Relaxed structures from a DFT study of Cl at the Σ11 (332)[1-10] symmetric tilt grain boundary in fcc Cu

They can include metastable forms and reference structures, such as a clean host or a free molecule. Learned potentials proposed many of the starting structures, and made any amorphous part.

A periodic cell (1 Cl and 247 Cu atoms), relaxed in r2SCAN with the first 40 atoms held:
248
Lattice="10.1135 0 0 5.0567 11.8591 0 0 0 24.1077" pbc="T T T"
Cu 1.264 0.145 0.593
Cu 3.793 0.145 0.593
Cu 6.321 0.145 0.593
Cu 8.849 0.145 0.593
Cu 2.528 2.314 0.646
Cu 5.057 2.314 0.646
Cu 7.585 2.314 0.646
Cu 10.113 2.314 0.646
Cu 3.793 4.415 1.07
Cu 6.321 4.415 1.07
Cu 8.849 4.415 1.07
Cu 11.377 4.415 1.07
Cu 5.057 6.715 1.414
Cu 7.585 6.715 1.414
Cu 10.113 6.715 1.414
Cu 12.641 6.715 1.414
Cu 6.321 8.959 1.498
Cu 8.849 8.959 1.498
Cu 11.377 8.959 1.498
Cu 13.906 8.959 1.498
Cu 3.793 3.03 22.609
Cu 6.321 3.03 22.609
Cu 8.849 3.03 22.609
Cu 11.377 3.03 22.609
Cu 2.528 0.786 22.694
Cu 5.057 0.786 22.694
Cu 7.585 0.786 22.694
Cu 10.113 0.786 22.694
Cu 6.321 10.344 23.037
Cu 8.849 10.344 23.037
Cu 11.377 10.344 23.037
Cu 13.906 10.344 23.037
Cu 3.793 6.074 23.515
Cu 6.321 6.074 23.515
Cu 8.849 6.074 23.515
Cu 11.377 6.074 23.515
Cu 5.057 8.244 23.462
Cu 7.585 8.244 23.462
Cu 10.113 8.244 23.462
Cu 12.641 8.244 23.462
Cu 5.056 10.941 2.357
Cu 7.585 10.944 2.36
Cu 10.114 10.947 2.363
Cu 12.641 10.945 2.36
Cu 1.263 1.302 2.697
Cu 3.793 1.303 2.699
Cu 6.319 1.303 2.699
Cu 8.848 1.303 2.696
Cu 2.528 3.444 2.983
Cu 5.057 3.447 2.981
Cu 7.586 3.444 2.981
Cu 10.113 3.445 2.981
Cu 6.318 5.65 3.288
Cu 8.851 5.649 3.288
Cu 11.377 5.649 3.289
Cu 3.795 5.65 3.289
Cu 5.058 7.884 3.571
Cu 7.585 7.886 3.567
Cu 10.115 7.886 3.57
Cu 12.643 7.886 3.568
Cu 6.322 9.932 4.18
Cu 8.849 9.935 4.183
Cu 11.377 9.936 4.184
Cu 13.903 9.933 4.181
Cu 2.53 0.222 4.615
Cu 5.056 0.223 4.623
Cu 7.581 0.223 4.615
Cu 10.111 0.213 4.599
Cu 1.265 2.402 4.917
Cu 3.796 2.404 4.919
Cu 6.317 2.405 4.919
Cu 8.847 2.402 4.916
Cu 2.541 4.598 5.189
Cu 5.056 4.589 5.207
Cu 7.572 4.6 5.186
Cu 10.114 4.594 5.197
Cu 3.794 6.787 5.505
Cu 6.319 6.788 5.504
Cu 8.846 6.79 5.498
Cu 11.381 6.79 5.5
Cu 5.056 8.895 6.016
Cu 7.585 8.896 6.02
Cu 10.112 8.892 6.017
Cu 12.64 8.896 6.02
Cu 6.321 10.994 6.534
Cu 8.85 10.998 6.545
Cu 11.374 10.997 6.546
Cu 13.902 10.994 6.536
Cu 2.533 1.334 6.845
Cu 5.056 1.336 6.848
Cu 7.579 1.333 6.846
Cu 10.112 1.309 6.799
Cu 3.798 3.525 7.134
Cu 6.319 3.525 7.134
Cu 8.814 3.556 7.077
Cu 11.414 3.554 7.08
Cu 2.536 5.716 7.421
Cu 5.056 5.708 7.426
Cu 7.577 5.716 7.419
Cu 10.113 5.716 7.415
Cu 3.794 7.855 7.847
Cu 6.318 7.854 7.847
Cu 8.851 7.854 7.85
Cu 11.375 7.854 7.85
Cu 5.055 9.885 8.496
Cu 7.593 9.876 8.496
Cu 10.111 9.896 8.492
Cu 12.629 9.876 8.498
Cu 1.3 0.197 8.753
Cu 8.812 0.196 8.755
Cu 3.797 0.274 8.77
Cu 6.316 0.273 8.771
Cu 2.596 2.481 9.081
Cu 5.058 2.486 9.078
Cu 7.519 2.482 9.082
Cl 10.117 2.489 9.219
Cu 8.8 4.708 9.338
Cu 11.424 4.708 9.337
Cu 3.8 4.643 9.357
Cu 6.312 4.643 9.357
Cu 5.056 6.862 9.674
Cu 7.578 6.878 9.683
Cu 10.113 6.862 9.683
Cu 12.649 6.878 9.685
Cu 3.792 8.819 10.601
Cu 6.319 8.818 10.601
Cu 8.85 8.83 10.588
Cu 11.375 8.829 10.589
Cu 5.058 11.06 10.661
Cu 7.586 11.069 10.659
Cu 10.114 11.07 10.653
Cu 12.643 11.069 10.659
Cu 3.807 1.524 11.008
Cu 6.308 1.525 11.01
Cu 1.323 1.511 11.13
Cu 8.792 1.514 11.129
Cu 2.547 3.648 11.428
Cu 5.057 3.638 11.421
Cu 7.568 3.648 11.428
Cu 3.798 5.818 11.459
Cu 6.317 5.817 11.459
Cu 8.848 5.814 11.463
Cu 11.38 5.813 11.463
Cu 10.114 3.666 11.553
Cu 5.057 9.51 12.735
Cu 7.593 9.532 12.726
Cu 10.115 9.543 12.72
Cu 12.637 9.532 12.727
Cu 6.314 11.653 12.675
Cu 8.851 11.705 12.654
Cu 11.378 11.706 12.655
Cu 13.916 11.654 12.674
Cu 8.851 7.447 13.148
Cu 11.376 7.447 13.147
Cu 3.786 7.436 13.153
Cu 6.327 7.436 13.154
Cu 2.531 5.159 13.475
Cu 5.057 5.151 13.472
Cu 7.583 5.159 13.475
Cu 10.114 5.183 13.497
Cu 1.274 2.91 13.587
Cu 3.798 2.908 13.573
Cu 6.318 2.909 13.572
Cu 8.842 2.91 13.587
Cu 2.529 0.904 14.422
Cu 5.058 0.914 14.416
Cu 7.588 0.906 14.42
Cu 10.115 0.908 14.419
Cu 6.321 10.544 14.782
Cu 13.91 10.543 14.781
Cu 8.85 10.555 14.764
Cu 11.381 10.555 14.764
Cu 5.058 8.399 15.066
Cu 7.587 8.409 15.064
Cu 10.115 8.415 15.059
Cu 12.642 8.409 15.064
Cu 3.794 6.207 15.37
Cu 6.32 6.207 15.37
Cu 8.846 6.214 15.371
Cu 11.38 6.213 15.371
Cu 2.529 3.984 15.641
Cu 5.058 3.983 15.645
Cu 7.587 3.984 15.64
Cu 10.115 3.986 15.649
Cu 1.265 1.928 16.238
Cu 3.793 1.927 16.239
Cu 6.323 1.928 16.238
Cu 8.851 1.928 16.237
Cu 5.059 11.637 16.681
Cu 7.587 11.635 16.68
Cu 10.115 11.637 16.672
Cu 12.644 11.635 16.678
Cu 6.322 9.451 16.993
Cu 8.851 9.456 16.986
Cu 11.381 9.456 16.986
Cu 13.91 9.451 16.993
Cu 5.056 7.267 17.285
Cu 7.584 7.268 17.282
Cu 10.113 7.271 17.279
Cu 12.642 7.269 17.282
Cu 3.793 5.074 17.586
Cu 6.323 5.075 17.587
Cu 8.85 5.077 17.588
Cu 11.379 5.077 17.588
Cu 2.529 2.963 18.084
Cu 5.057 2.963 18.084
Cu 7.586 2.964 18.084
Cu 10.114 2.964 18.085
Cu 1.264 0.857 18.593
Cu 3.792 0.856 18.592
Cu 6.32 0.856 18.591
Cu 8.849 0.857 18.593
Cu 5.058 10.523 18.907
Cu 7.586 10.523 18.906
Cu 10.115 10.524 18.901
Cu 12.643 10.522 18.905
Cu 3.791 8.338 19.2
Cu 6.32 8.338 19.2
Cu 8.847 8.34 19.197
Cu 11.376 8.34 19.197
Cu 5.055 6.156 19.504
Cu 7.584 6.157 19.506
Cu 10.112 6.159 19.503
Cu 12.641 6.157 19.505
Cu 3.792 4.003 19.926
Cu 6.321 4.003 19.927
Cu 8.849 4.004 19.927
Cu 11.378 4.004 19.927
Cu 2.528 1.952 20.532
Cu 5.057 1.952 20.532
Cu 7.585 1.952 20.532
Cu 10.113 1.952 20.533
Cu 6.322 11.582 20.814
Cu 8.851 11.581 20.814
Cu 11.379 11.581 20.813
Cu 13.907 11.581 20.815
Cu 5.057 9.38 21.127
Cu 7.585 9.38 21.127
Cu 10.113 9.382 21.125
Cu 12.641 9.38 21.127
Cu 3.792 7.237 21.416
Cu 6.32 7.237 21.416
Cu 8.849 7.238 21.416
Cu 11.377 7.238 21.416
Cu 2.529 5.016 21.748
Cu 5.057 5.014 21.748
Cu 7.585 5.015 21.749
Cu 10.114 5.016 21.747

A periodic cell (1 Cl and 248 Cu atoms), relaxed in r2SCAN with the first 40 atoms held:
249
Lattice="10.1135 0 0 5.0567 11.8591 0 0 0 24.1077" pbc="T T T"
Cu 1.264 0.145 0.593
Cu 3.793 0.145 0.593
Cu 6.321 0.145 0.593
Cu 8.849 0.145 0.593
Cu 2.528 2.314 0.646
Cu 5.057 2.314 0.646
Cu 7.585 2.314 0.646
Cu 10.113 2.314 0.646
Cu 3.793 4.415 1.07
Cu 6.321 4.415 1.07
Cu 8.849 4.415 1.07
Cu 11.377 4.415 1.07
Cu 5.057 6.715 1.414
Cu 7.585 6.715 1.414
Cu 10.113 6.715 1.414
Cu 12.641 6.715 1.414
Cu 6.321 8.959 1.498
Cu 8.849 8.959 1.498
Cu 11.377 8.959 1.498
Cu 13.906 8.959 1.498
Cu 3.793 3.03 22.609
Cu 6.321 3.03 22.609
Cu 8.849 3.03 22.609
Cu 11.377 3.03 22.609
Cu 2.528 0.786 22.694
Cu 5.057 0.786 22.694
Cu 7.585 0.786 22.694
Cu 10.113 0.786 22.694
Cu 6.321 10.344 23.037
Cu 8.849 10.344 23.037
Cu 11.377 10.344 23.037
Cu 13.906 10.344 23.037
Cu 3.793 6.074 23.515
Cu 6.321 6.074 23.515
Cu 8.849 6.074 23.515
Cu 11.377 6.074 23.515
Cu 5.057 8.244 23.462
Cu 7.585 8.244 23.462
Cu 10.113 8.244 23.462
Cu 12.641 8.244 23.462
Cu 5.057 10.938 2.346
Cu 7.587 10.94 2.351
Cu 10.113 10.942 2.357
Cu 12.64 10.941 2.35
Cu 1.265 1.299 2.684
Cu 3.794 1.298 2.691
Cu 6.319 1.298 2.691
Cu 8.848 1.299 2.683
Cu 2.529 3.438 2.972
Cu 5.056 3.438 2.973
Cu 7.583 3.438 2.972
Cu 10.113 3.438 2.97
Cu 3.793 5.637 3.282
Cu 6.321 5.636 3.282
Cu 8.85 5.639 3.282
Cu 11.377 5.639 3.282
Cu 5.057 7.861 3.569
Cu 7.588 7.866 3.569
Cu 10.114 7.872 3.571
Cu 12.64 7.866 3.569
Cu 6.321 9.912 4.156
Cu 8.849 9.921 4.171
Cu 11.376 9.921 4.171
Cu 13.904 9.912 4.155
Cu 2.528 0.21 4.592
Cu 5.055 0.212 4.607
Cu 7.582 0.21 4.59
Cu 10.111 0.206 4.577
Cu 1.264 2.39 4.893
Cu 3.793 2.392 4.904
Cu 6.318 2.392 4.904
Cu 8.846 2.389 4.891
Cu 2.529 4.573 5.185
Cu 5.057 4.572 5.19
Cu 7.585 4.573 5.185
Cu 10.114 4.572 5.181
Cu 3.793 6.757 5.497
Cu 6.324 6.756 5.497
Cu 8.853 6.762 5.498
Cu 11.377 6.762 5.498
Cu 5.057 8.86 5.99
Cu 7.59 8.866 6.002
Cu 10.114 8.877 6.012
Cu 12.638 8.865 6.002
Cu 6.321 10.963 6.478
Cu 8.848 10.984 6.52
Cu 11.379 10.984 6.519
Cu 13.905 10.963 6.475
Cu 2.533 1.315 6.811
Cu 5.059 1.32 6.832
Cu 7.584 1.315 6.808
Cu 10.114 1.307 6.785
Cu 3.799 3.508 7.108
Cu 6.321 3.508 7.107
Cu 8.851 3.501 7.088
Cu 11.383 3.501 7.089
Cu 2.535 5.677 7.409
Cu 5.06 5.676 7.414
Cu 7.586 5.676 7.409
Cu 10.117 5.674 7.403
Cu 3.793 7.814 7.829
Cu 6.324 7.815 7.829
Cu 8.856 7.817 7.843
Cu 11.374 7.816 7.843
Cu 5.056 9.841 8.423
Cu 7.589 9.854 8.441
Cu 12.638 9.853 8.441
Cu 10.114 9.877 8.461
Cu 1.261 0.196 8.661
Cu 8.853 0.193 8.658
Cu 3.792 0.256 8.741
Cu 6.322 0.255 8.741
Cu 10.118 2.444 8.982
Cu 2.554 2.484 9.009
Cu 5.06 2.47 9.045
Cu 7.566 2.483 9.007
Cu 3.805 4.612 9.347
Cu 6.313 4.612 9.346
Cu 8.828 4.617 9.303
Cu 11.404 4.619 9.303
Cu 5.057 6.819 9.657
Cu 7.58 6.815 9.656
Cu 10.114 6.801 9.663
Cu 12.648 6.817 9.657
Cu 8.853 8.768 10.55
Cu 3.788 8.77 10.561
Cu 6.323 8.769 10.562
Cu 11.369 8.768 10.55
Cu 5.056 10.977 10.582
Cu 7.609 10.99 10.601
Cu 10.113 11.029 10.62
Cu 12.618 10.989 10.601
Cu 8.731 1.352 10.743
Cu 1.393 1.357 10.75
Cu 3.826 1.501 10.965
Cu 6.298 1.5 10.963
Cu 10.119 3.719 11.175
Cu 2.549 3.606 11.404
Cu 5.06 3.609 11.424
Cu 7.571 3.605 11.401
Cu 3.802 5.791 11.454
Cu 6.315 5.79 11.453
Cu 8.832 5.786 11.454
Cu 11.399 5.788 11.455
Cl 10.11 1.879 12.549
Cu 6.375 11.564 12.616
Cu 13.849 11.564 12.617
Cu 8.852 11.691 12.622
Cu 11.371 11.69 12.622
Cu 5.056 9.48 12.7
Cu 7.607 9.484 12.695
Cu 10.112 9.517 12.688
Cu 12.618 9.484 12.693
Cu 8.851 7.422 13.14
Cu 11.37 7.423 13.142
Cu 3.787 7.417 13.154
Cu 6.32 7.416 13.152
Cu 2.553 5.175 13.486
Cu 5.057 5.154 13.484
Cu 7.562 5.172 13.485
Cu 10.115 5.185 13.486
Cu 3.81 2.912 13.589
Cu 6.307 2.912 13.587
Cu 1.378 3.088 13.962
Cu 8.739 3.086 13.965
Cu 2.543 0.87 14.43
Cu 5.056 0.9 14.399
Cu 7.569 0.871 14.43
Cu 10.112 0.738 14.576
Cu 8.853 10.537 14.739
Cu 11.372 10.537 14.74
Cu 6.335 10.498 14.764
Cu 13.89 10.497 14.765
Cu 10.112 8.401 15.048
Cu 5.056 8.391 15.066
Cu 7.591 8.39 15.059
Cu 12.632 8.39 15.059
Cu 3.802 6.224 15.392
Cu 6.309 6.224 15.392
Cu 8.843 6.215 15.384
Cu 11.382 6.215 15.385
Cu 5.056 4.011 15.677
Cu 2.57 4.058 15.771
Cu 7.542 4.057 15.769
Cu 10.113 4.065 15.798
Cu 3.793 1.937 16.23
Cu 6.319 1.937 16.23
Cu 1.271 1.935 16.28
Cu 8.842 1.937 16.28
Cu 5.057 11.601 16.734
Cu 7.584 11.63 16.672
Cu 10.115 11.639 16.653
Cu 12.646 11.631 16.672
Cu 6.326 9.44 16.994
Cu 13.903 9.439 16.994
Cu 8.852 9.459 16.976
Cu 11.379 9.459 16.976
Cu 5.057 7.28 17.306
Cu 7.587 7.274 17.295
Cu 10.114 7.278 17.286
Cu 12.641 7.274 17.296
Cu 3.804 5.104 17.642
Cu 6.312 5.104 17.642
Cu 8.843 5.111 17.663
Cu 11.385 5.11 17.662
Cu 2.536 2.972 18.114
Cu 5.056 2.971 18.088
Cu 7.578 2.973 18.114
Cu 10.114 2.973 18.127
Cu 1.267 0.856 18.61
Cu 3.792 0.857 18.579
Cu 6.32 0.857 18.579
Cu 8.847 0.858 18.61
Cu 5.057 10.513 18.922
Cu 7.584 10.527 18.901
Cu 10.114 10.53 18.892
Cu 12.644 10.527 18.901
Cu 3.788 8.344 19.211
Cu 6.322 8.344 19.211
Cu 8.849 8.35 19.198
Cu 11.376 8.351 19.199
Cu 5.056 6.173 19.538
Cu 7.58 6.176 19.54
Cu 10.112 6.179 19.538
Cu 12.645 6.175 19.542
Cu 3.797 4.007 19.95
Cu 6.316 4.006 19.949
Cu 8.845 4.008 19.957
Cu 11.38 4.008 19.958
Cu 5.056 1.947 20.526
Cu 2.531 1.951 20.537
Cu 7.581 1.95 20.536
Cu 10.113 1.952 20.543
Cu 6.322 11.58 20.822
Cu 8.85 11.584 20.809
Cu 11.378 11.584 20.808
Cu 13.906 11.58 20.822
Cu 5.056 9.383 21.134
Cu 7.586 9.389 21.126
Cu 10.113 9.391 21.123
Cu 12.64 9.389 21.127
Cu 3.792 7.25 21.433
Cu 6.32 7.25 21.433
Cu 8.848 7.253 21.429
Cu 11.377 7.253 21.429
Cu 2.53 5.019 21.763
Cu 5.056 5.019 21.764
Cu 7.582 5.02 21.763
Cu 10.113 5.021 21.762

A slab (1 Cl and 248 Cu atoms), relaxed in r2SCAN with the first 40 atoms held:
249
Lattice="10.1135 0 0 5.0567 11.8591 0 0 0 36.2" pbc="T T F"
Cu 3.795 3.041 16.538
Cu 6.323 3.041 16.538
Cu 8.852 3.041 16.538
Cu 11.379 3.041 16.538
Cu 2.531 0.816 16.65
Cu 5.059 0.816 16.65
Cu 7.587 0.816 16.65
Cu 10.115 0.816 16.65
Cu 6.323 10.397 17.02
Cu 8.852 10.397 17.02
Cu 11.379 10.397 17.02
Cu 13.908 10.397 17.02
Cu 3.795 6.149 17.54
Cu 6.323 6.149 17.54
Cu 8.852 6.149 17.54
Cu 11.379 6.149 17.54
Cu 5.059 8.313 17.496
Cu 7.587 8.313 17.496
Cu 10.115 8.313 17.496
Cu 12.644 8.313 17.496
Cu 1.266 0.22 18.663
Cu 3.795 0.22 18.663
Cu 6.323 0.22 18.663
Cu 8.852 0.22 18.663
Cu 2.531 2.384 18.707
Cu 5.059 2.384 18.707
Cu 7.587 2.384 18.707
Cu 10.115 2.384 18.707
Cu 3.795 4.467 19.183
Cu 6.323 4.467 19.183
Cu 8.852 4.467 19.183
Cu 11.379 4.467 19.183
Cu 5.059 6.745 19.553
Cu 7.587 6.745 19.553
Cu 10.115 6.745 19.553
Cu 12.644 6.745 19.553
Cu 6.323 8.971 19.665
Cu 8.852 8.971 19.665
Cu 11.379 8.971 19.665
Cu 13.908 8.971 19.665
Cl 10.112 0.1 4.598
Cu 6.349 11.603 6.394
Cu 13.875 11.604 6.394
Cu 8.863 11.558 6.504
Cu 11.361 11.558 6.504
Cu 5.055 9.431 6.814
Cu 7.591 9.448 6.811
Cu 10.112 9.436 6.798
Cu 12.633 9.448 6.811
Cu 3.789 7.307 7.149
Cu 6.322 7.307 7.149
Cu 8.848 7.306 7.151
Cu 11.377 7.306 7.151
Cu 2.528 5.16 7.505
Cu 5.056 5.159 7.503
Cu 7.582 5.16 7.505
Cu 10.112 5.159 7.505
Cu 3.79 3.014 7.856
Cu 6.322 3.014 7.856
Cu 8.848 3.017 7.864
Cu 11.377 3.017 7.864
Cu 2.521 0.891 8.232
Cu 5.056 0.908 8.249
Cu 7.59 0.891 8.233
Cu 10.112 0.896 8.255
Cu 6.324 10.599 8.655
Cu 8.85 10.573 8.703
Cu 11.376 10.573 8.703
Cu 13.902 10.599 8.655
Cu 5.057 8.405 9.033
Cu 7.584 8.392 9.042
Cu 10.114 8.388 9.041
Cu 12.644 8.392 9.042
Cu 3.794 6.22 9.394
Cu 6.319 6.22 9.394
Cu 8.849 6.219 9.396
Cu 11.378 6.218 9.395
Cu 2.531 4.053 9.761
Cu 5.058 4.05 9.758
Cu 7.584 4.053 9.761
Cu 10.115 4.051 9.761
Cu 1.268 1.908 10.169
Cu 3.791 1.907 10.168
Cu 6.327 1.907 10.167
Cu 8.849 1.908 10.169
Cu 5.06 11.642 10.585
Cu 7.588 11.645 10.594
Cu 10.117 11.649 10.591
Cu 12.645 11.645 10.594
Cu 6.325 9.483 10.923
Cu 8.851 9.474 10.936
Cu 11.383 9.474 10.936
Cu 13.908 9.483 10.923
Cu 5.06 7.306 11.28
Cu 7.587 7.299 11.288
Cu 10.117 7.298 11.291
Cu 12.646 7.299 11.288
Cu 3.797 5.127 11.656
Cu 6.323 5.127 11.656
Cu 8.852 5.126 11.657
Cu 11.381 5.127 11.657
Cu 2.53 2.975 12.065
Cu 5.058 2.974 12.062
Cu 7.587 2.975 12.065
Cu 10.115 2.975 12.064
Cu 1.264 0.86 12.521
Cu 3.794 0.861 12.524
Cu 6.32 0.86 12.524
Cu 8.851 0.859 12.52
Cu 5.057 10.545 12.849
Cu 7.584 10.545 12.853
Cu 10.113 10.546 12.85
Cu 12.642 10.545 12.854
Cu 3.792 8.381 13.183
Cu 6.319 8.381 13.183
Cu 8.847 8.379 13.187
Cu 11.378 8.379 13.187
Cu 5.056 6.211 13.542
Cu 7.584 6.208 13.546
Cu 10.113 6.207 13.548
Cu 12.642 6.208 13.546
Cu 3.794 4.03 13.945
Cu 6.321 4.03 13.945
Cu 8.85 4.03 13.947
Cu 11.378 4.03 13.947
Cu 2.53 1.955 14.466
Cu 5.058 1.957 14.47
Cu 7.586 1.955 14.467
Cu 10.115 1.955 14.466
Cu 6.322 11.606 14.766
Cu 8.851 11.605 14.767
Cu 11.379 11.605 14.767
Cu 13.908 11.606 14.766
Cu 5.058 9.427 15.11
Cu 7.586 9.427 15.111
Cu 10.115 9.427 15.109
Cu 12.644 9.426 15.111
Cu 3.795 7.301 15.438
Cu 6.323 7.301 15.438
Cu 8.851 7.301 15.439
Cu 11.38 7.301 15.439
Cu 2.531 5.068 15.776
Cu 5.059 5.071 15.773
Cu 7.587 5.068 15.776
Cu 10.115 5.068 15.778
Cu 5.059 10.999 20.428
Cu 7.587 10.999 20.427
Cu 10.115 10.999 20.428
Cu 12.644 10.999 20.427
Cu 1.266 1.371 20.764
Cu 3.795 1.371 20.764
Cu 6.323 1.371 20.764
Cu 8.852 1.371 20.764
Cu 2.53 3.498 21.094
Cu 5.058 3.498 21.094
Cu 7.587 3.498 21.094
Cu 10.115 3.498 21.094
Cu 3.794 5.676 21.437
Cu 6.322 5.676 21.437
Cu 8.851 5.676 21.437
Cu 11.379 5.676 21.437
Cu 5.057 7.885 21.735
Cu 7.586 7.885 21.735
Cu 10.114 7.885 21.736
Cu 12.642 7.885 21.735
Cu 6.322 9.959 22.258
Cu 8.85 9.959 22.258
Cu 11.378 9.959 22.257
Cu 13.906 9.959 22.257
Cu 2.527 0.278 22.657
Cu 5.056 0.278 22.658
Cu 7.584 0.278 22.657
Cu 10.113 0.278 22.658
Cu 1.263 2.449 23.016
Cu 3.791 2.448 23.016
Cu 6.319 2.448 23.016
Cu 8.848 2.449 23.016
Cu 2.527 4.617 23.353
Cu 5.056 4.617 23.352
Cu 7.585 4.617 23.353
Cu 10.113 4.617 23.353
Cu 3.792 6.791 23.68
Cu 6.321 6.791 23.68
Cu 8.849 6.79 23.68
Cu 11.377 6.79 23.68
Cu 5.058 8.905 24.14
Cu 7.586 8.905 24.14
Cu 10.114 8.905 24.14
Cu 12.643 8.905 24.14
Cu 6.324 11.055 24.549
Cu 8.852 11.055 24.549
Cu 11.38 11.055 24.548
Cu 13.909 11.055 24.548
Cu 2.531 1.368 24.916
Cu 5.059 1.368 24.916
Cu 7.588 1.368 24.916
Cu 10.116 1.368 24.916
Cu 3.795 3.544 25.267
Cu 6.324 3.544 25.267
Cu 8.852 3.544 25.268
Cu 11.38 3.544 25.268
Cu 2.531 5.72 25.613
Cu 5.059 5.72 25.612
Cu 7.588 5.719 25.613
Cu 10.116 5.719 25.613
Cu 3.794 7.84 26.036
Cu 6.322 7.84 26.036
Cu 8.851 7.84 26.036
Cu 11.379 7.84 26.036
Cu 5.057 9.981 26.448
Cu 7.586 9.981 26.448
Cu 10.114 9.981 26.448
Cu 12.642 9.981 26.448
Cu 1.264 0.289 26.811
Cu 3.792 0.289 26.811
Cu 6.32 0.289 26.81
Cu 8.849 0.289 26.811
Cu 2.529 2.461 27.165
Cu 5.057 2.461 27.165
Cu 7.585 2.461 27.165
Cu 10.113 2.461 27.165
Cu 3.792 4.645 27.503
Cu 6.32 4.644 27.503
Cu 8.848 4.644 27.503
Cu 11.377 4.645 27.503
Cu 5.055 6.835 27.965
Cu 7.583 6.835 27.965
Cu 10.112 6.835 27.965
Cu 12.64 6.835 27.965
Cu 6.32 8.95 28.353
Cu 8.848 8.95 28.353
Cu 11.376 8.95 28.353
Cu 13.905 8.95 28.353
Cu 5.055 11.094 28.704
Cu 7.583 11.094 28.704
Cu 10.111 11.094 28.704
Cu 12.64 11.094 28.704
Cu 1.262 1.381 29.056
Cu 3.791 1.381 29.056
Cu 6.319 1.381 29.056
Cu 8.847 1.381 29.056
Cu 2.526 3.518 29.406
Cu 5.055 3.518 29.407
Cu 7.583 3.518 29.407
Cu 10.111 3.518 29.407
Cu 3.79 5.633 29.708
Cu 6.319 5.633 29.708
Cu 8.847 5.633 29.708
Cu 11.375 5.634 29.708
